Relaxed structures from a DFT study of HfO2 (P21/c); baddeleyite structure, axes a < b < c, β = 100°, in shear on (011) along [100]

They can include metastable forms, forms that only their symmetry keeps from distorting, and reference structures, such as a clean host or a free molecule. Many lattices were held, and may come from another functional.

The crystal (HfO2), relaxed in r2SCAN with its shear strain held at 1.4% and its other strains free:
{"group": "P-1", "cell": {"a": 5.097, "b": 5.187, "c": 5.27, "alpha": 90.0, "beta": 81.18, "gamma": 89.56}, "sites": [["Hf", "2i", 0.2758, 0.041, 0.792], ["Hf", "2i", 0.277, 0.4586, 0.2914], ["O", "2i", 0.0728, 0.1618, 0.1593], ["O", "2i", 0.0731, 0.3384, 0.6587], ["O", "2i", 0.4468, 0.7585, 0.5202], ["O", "2i", 0.4485, 0.7416, 0.0207]]}

The crystal (HfO2), relaxed in r2SCAN with its shear strain held at 3.5% and its other strains free:
{"group": "P-1", "cell": {"a": 5.079, "b": 5.198, "c": 5.25, "alpha": 89.98, "beta": 82.24, "gamma": 88.91}, "sites": [["Hf", "2i", 0.2747, 0.0396, 0.7918], ["Hf", "2i", 0.2775, 0.4594, 0.2902], ["O", "2i", 0.0757, 0.1576, 0.1624], ["O", "2i", 0.0765, 0.3428, 0.661], ["O", "2i", 0.4453, 0.7594, 0.5193], ["O", "2i", 0.4496, 0.7407, 0.0207]]}

The crystal (HfO2), relaxed in r2SCAN with its shear strain held at 7% and its other strains free:
{"group": "P-1", "cell": {"a": 5.051, "b": 5.217, "c": 5.225, "alpha": 90.06, "beta": 96.0, "gamma": 92.18}, "sites": [["Hf", "2i", 0.2721, 0.9631, 0.2087], ["Hf", "2i", 0.2785, 0.5391, 0.7121], ["O", "2i", 0.08, 0.8478, 0.8334], ["O", "2i", 0.0816, 0.6507, 0.3357], ["O", "2i", 0.4422, 0.2397, 0.4815], ["O", "2i", 0.452, 0.2603, 0.9792]]}

The crystal (HfO2), relaxed in r2SCAN with its shear strain held at 10.5% and its other strains free:
{"group": "P-1", "cell": {"a": 5.031, "b": 5.217, "c": 5.231, "alpha": 90.31, "beta": 93.33, "gamma": 94.3}, "sites": [["Hf", "2i", 0.2682, 0.2086, 0.9663], ["Hf", "2i", 0.2799, 0.7148, 0.5373], ["O", "2i", 0.0831, 0.8319, 0.85], ["O", "2i", 0.0848, 0.3346, 0.6478], ["O", "2i", 0.4382, 0.4807, 0.2399], ["O", "2i", 0.4552, 0.9781, 0.2609]]}

The crystal (HfO2), relaxed in r2SCAN with its shear strain held at 8.75% and its other strains free:
{"group": "P-1", "cell": {"a": 5.041, "b": 5.22, "c": 5.224, "alpha": 90.18, "beta": 92.75, "gamma": 95.15}, "sites": [["Hf", "2i", 0.2702, 0.2086, 0.9647], ["Hf", "2i", 0.2792, 0.7134, 0.5382], ["O", "2i", 0.0816, 0.8326, 0.8491], ["O", "2i", 0.0833, 0.3352, 0.6491], ["O", "2i", 0.4402, 0.4811, 0.2397], ["O", "2i", 0.4535, 0.9786, 0.2607]]}

The crystal (HfO2), relaxed in r2SCAN with its shear strain held at 12.25% and its other strains free:
{"group": "P-1", "cell": {"a": 5.093, "b": 5.117, "c": 5.374, "alpha": 90.58, "beta": 93.31, "gamma": 93.83}, "sites": [["Hf", "2i", 0.2596, 0.9768, 0.2041], ["Hf", "2i", 0.2713, 0.526, 0.716], ["O", "2i", 0.0531, 0.7941, 0.8814], ["O", "2i", 0.0632, 0.7029, 0.3886], ["O", "2i", 0.4396, 0.2518, 0.4543], ["O", "2i", 0.4638, 0.2537, 0.9542]]}

The crystal (HfO2), relaxed in r2SCAN with its shear strain held at 11.37% and its other strains free:
{"group": "P-1", "cell": {"a": 5.031, "b": 5.227, "c": 5.231, "alpha": 90.43, "beta": 93.66, "gamma": 93.92}, "sites": [["Hf", "2i", 0.2668, 0.2079, 0.9674], ["Hf", "2i", 0.2802, 0.7153, 0.5366], ["O", "2i", 0.0828, 0.8336, 0.8484], ["O", "2i", 0.0845, 0.3366, 0.6496], ["O", "2i", 0.4367, 0.4792, 0.2406], ["O", "2i", 0.4564, 0.9768, 0.2608]]}

The crystal (HfO2), relaxed in r2SCAN with its shear strain held at 11.81% and its other strains free:
{"group": "P-1", "cell": {"a": 5.035, "b": 5.227, "c": 5.242, "alpha": 90.51, "beta": 93.78, "gamma": 93.88}, "sites": [["Hf", "2i", 0.2659, 0.9683, 0.207], ["Hf", "2i", 0.2802, 0.5361, 0.7152], ["O", "2i", 0.0813, 0.8451, 0.8366], ["O", "2i", 0.0835, 0.6531, 0.3404], ["O", "2i", 0.4356, 0.2414, 0.4772], ["O", "2i", 0.4575, 0.2606, 0.9751]]}

The crystal (HfO2), relaxed in PBEsol with its shear strain held at 1.4% and its other strains free:
{"group": "P-1", "cell": {"a": 5.084, "b": 5.186, "c": 5.251, "alpha": 89.98, "beta": 81.06, "gamma": 89.58}, "sites": [["Hf", "2i", 0.2766, 0.042, 0.7919], ["Hf", "2i", 0.2778, 0.4576, 0.2914], ["O", "2i", 0.0738, 0.1587, 0.1619], ["O", "2i", 0.0741, 0.3415, 0.6613], ["O", "2i", 0.4462, 0.759, 0.5187], ["O", "2i", 0.4478, 0.7411, 0.0194]]}

The crystal (HfO2), relaxed in PBEsol with its shear strain held at 3.5% and its other strains free:
{"group": "P-1", "cell": {"a": 5.065, "b": 5.198, "c": 5.229, "alpha": 89.97, "beta": 82.14, "gamma": 88.95}, "sites": [["Hf", "2i", 0.2755, 0.0406, 0.7915], ["Hf", "2i", 0.2783, 0.4584, 0.2901], ["O", "2i", 0.077, 0.1542, 0.1651], ["O", "2i", 0.0778, 0.3465, 0.6638], ["O", "2i", 0.4448, 0.76, 0.5177], ["O", "2i", 0.4488, 0.7402, 0.0193]]}

The crystal (HfO2), relaxed in PBEsol with its shear strain held at 7% and its other strains free:
{"group": "P-1", "cell": {"a": 5.034, "b": 5.197, "c": 5.217, "alpha": 90.02, "beta": 92.09, "gamma": 96.05}, "sites": [["Hf", "2i", 0.273, 0.2094, 0.9619], ["Hf", "2i", 0.2791, 0.7123, 0.5401], ["O", "2i", 0.082, 0.83, 0.8522], ["O", "2i", 0.0838, 0.3321, 0.6458], ["O", "2i", 0.442, 0.4839, 0.2387], ["O", "2i", 0.451, 0.9811, 0.2609]]}

The crystal (HfO2), relaxed in PBEsol with its shear strain held at 10.5% and its other strains free:
{"group": "P-1", "cell": {"a": 5.008, "b": 5.172, "c": 5.235, "alpha": 90.16, "beta": 93.16, "gamma": 94.27}, "sites": [["Hf", "2i", 0.2696, 0.2105, 0.9647], ["Hf", "2i", 0.2802, 0.7154, 0.5383], ["O", "2i", 0.0865, 0.8259, 0.8572], ["O", "2i", 0.0888, 0.3281, 0.6393], ["O", "2i", 0.4389, 0.4848, 0.2381], ["O", "2i", 0.4536, 0.9811, 0.2616]]}

The crystal (HfO2), relaxed in PBEsol with its shear strain held at 12.25% and its other strains free:
{"group": "P-1", "cell": {"a": 4.999, "b": 5.171, "c": 5.242, "alpha": 90.31, "beta": 93.74, "gamma": 93.42}, "sites": [["Hf", "2i", 0.2673, 0.2105, 0.9664], ["Hf", "2i", 0.2809, 0.7169, 0.5373], ["O", "2i", 0.088, 0.8255, 0.8579], ["O", "2i", 0.0902, 0.3277, 0.6381], ["O", "2i", 0.4367, 0.4843, 0.2385], ["O", "2i", 0.4553, 0.9805, 0.2618]]}

The crystal (HfO2), relaxed in PBEsol with its shear strain held at 14.87% and its other strains free:
{"group": "P-1", "cell": {"a": 5.013, "b": 5.233, "c": 5.236, "alpha": 90.86, "beta": 94.93, "gamma": 92.48}, "sites": [["Hf", "2i", 0.2618, 0.206, 0.9707], ["Hf", "2i", 0.2821, 0.7175, 0.5349], ["O", "2i", 0.0844, 0.8353, 0.8474], ["O", "2i", 0.0866, 0.3398, 0.65], ["O", "2i", 0.4305, 0.4764, 0.242], ["O", "2i", 0.4607, 0.9742, 0.2614]]}

The crystal (HfO2), relaxed in PBEsol with its shear strain held at 14% and its other strains free:
{"group": "P-1", "cell": {"a": 4.996, "b": 5.184, "c": 5.245, "alpha": 90.54, "beta": 94.39, "gamma": 92.65}, "sites": [["Hf", "2i", 0.2646, 0.2094, 0.9686], ["Hf", "2i", 0.2816, 0.718, 0.5361], ["O", "2i", 0.0883, 0.8273, 0.8562], ["O", "2i", 0.0903, 0.3298, 0.6398], ["O", "2i", 0.4337, 0.4822, 0.2395], ["O", "2i", 0.4576, 0.9787, 0.2617]]}

The crystal (HfO2), relaxed in RPBE with its shear strain held at 1.4% and its other strains free:
{"group": "P-1", "cell": {"a": 5.19, "b": 5.24, "c": 5.388, "alpha": 89.98, "beta": 80.94, "gamma": 89.54}, "sites": [["Hf", "2i", 0.2744, 0.0424, 0.7919], ["Hf", "2i", 0.2753, 0.4569, 0.2912], ["O", "2i", 0.0663, 0.1738, 0.1487], ["O", "2i", 0.0666, 0.326, 0.6479], ["O", "2i", 0.4496, 0.7572, 0.5254], ["O", "2i", 0.4513, 0.7428, 0.0258]]}

The crystal (HfO2), relaxed in RPBE with its shear strain held at 3.5% and its other strains free:
{"group": "P-1", "cell": {"a": 5.176, "b": 5.245, "c": 5.382, "alpha": 90.01, "beta": 98.04, "gamma": 91.16}, "sites": [["Hf", "2i", 0.2731, 0.9595, 0.2077], ["Hf", "2i", 0.2758, 0.542, 0.7097], ["O", "2i", 0.0676, 0.8271, 0.851], ["O", "2i", 0.0684, 0.6731, 0.3529], ["O", "2i", 0.4478, 0.2425, 0.4741], ["O", "2i", 0.4525, 0.2576, 0.9731]]}

The crystal (HfO2), relaxed in RPBE with its shear strain held at 7% and its other strains free:
{"group": "P-1", "cell": {"a": 5.162, "b": 5.244, "c": 5.394, "alpha": 90.24, "beta": 96.36, "gamma": 92.35}, "sites": [["Hf", "2i", 0.2692, 0.9634, 0.2063], ["Hf", "2i", 0.2765, 0.5394, 0.7114], ["O", "2i", 0.0675, 0.8235, 0.8548], ["O", "2i", 0.0692, 0.6767, 0.3586], ["O", "2i", 0.4438, 0.2437, 0.47], ["O", "2i", 0.4558, 0.2577, 0.9691]]}

The crystal (HfO2), relaxed in RPBE with its shear strain held at 5.25% and its other strains free:
{"group": "P-1", "cell": {"a": 5.168, "b": 5.246, "c": 5.384, "alpha": 90.09, "beta": 97.2, "gamma": 91.76}, "sites": [["Hf", "2i", 0.2714, 0.9612, 0.2071], ["Hf", "2i", 0.2763, 0.541, 0.7105], ["O", "2i", 0.068, 0.8263, 0.852], ["O", "2i", 0.0691, 0.674, 0.3549], ["O", "2i", 0.446, 0.2428, 0.4727], ["O", "2i", 0.454, 0.2578, 0.9716]]}

The crystal (HfO2), relaxed in RPBE with its shear strain held at 6.12% and its other strains free:
{"group": "P-1", "cell": {"a": 5.165, "b": 5.245, "c": 5.388, "alpha": 90.15, "beta": 96.78, "gamma": 92.05}, "sites": [["Hf", "2i", 0.2704, 0.9623, 0.2067], ["Hf", "2i", 0.2764, 0.5402, 0.711], ["O", "2i", 0.0679, 0.8252, 0.8532], ["O", "2i", 0.0692, 0.6751, 0.3566], ["O", "2i", 0.445, 0.2432, 0.4715], ["O", "2i", 0.4548, 0.2578, 0.9705]]}

The crystal (HfO2), relaxed in RPBE with its shear strain held at 9.63% and its other strains free:
{"group": "P-1", "cell": {"a": 5.168, "b": 5.211, "c": 5.453, "alpha": 90.57, "beta": 94.9, "gamma": 93.08}, "sites": [["Hf", "2i", 0.2633, 0.9698, 0.2031], ["Hf", "2i", 0.2749, 0.533, 0.7121], ["O", "2i", 0.0635, 0.8107, 0.8658], ["O", "2i", 0.0675, 0.6891, 0.3713], ["O", "2i", 0.439, 0.2485, 0.4577], ["O", "2i", 0.4579, 0.2555, 0.9585]]}

The crystal (HfO2), relaxed in RPBE with its shear strain held at 8.75% and its other strains free:
{"group": "P-1", "cell": {"a": 5.163, "b": 5.23, "c": 5.421, "alpha": 90.45, "beta": 95.47, "gamma": 92.91}, "sites": [["Hf", "2i", 0.266, 0.9667, 0.2046], ["Hf", "2i", 0.2761, 0.5364, 0.7121], ["O", "2i", 0.0656, 0.8175, 0.8601], ["O", "2i", 0.0684, 0.6828, 0.3652], ["O", "2i", 0.4411, 0.246, 0.4642], ["O", "2i", 0.4577, 0.2569, 0.9642]]}

The crystal (HfO2), relaxed in RPBE with its shear strain held at 9.19% and its other strains free:
{"group": "P-1", "cell": {"a": 5.165, "b": 5.221, "c": 5.436, "alpha": 90.5, "beta": 95.2, "gamma": 93.0}, "sites": [["Hf", "2i", 0.2648, 0.9681, 0.2039], ["Hf", "2i", 0.2755, 0.5349, 0.7122], ["O", "2i", 0.0646, 0.8142, 0.8629], ["O", "2i", 0.0678, 0.6859, 0.3682], ["O", "2i", 0.4401, 0.2472, 0.4611], ["O", "2i", 0.4578, 0.2562, 0.9615]]}
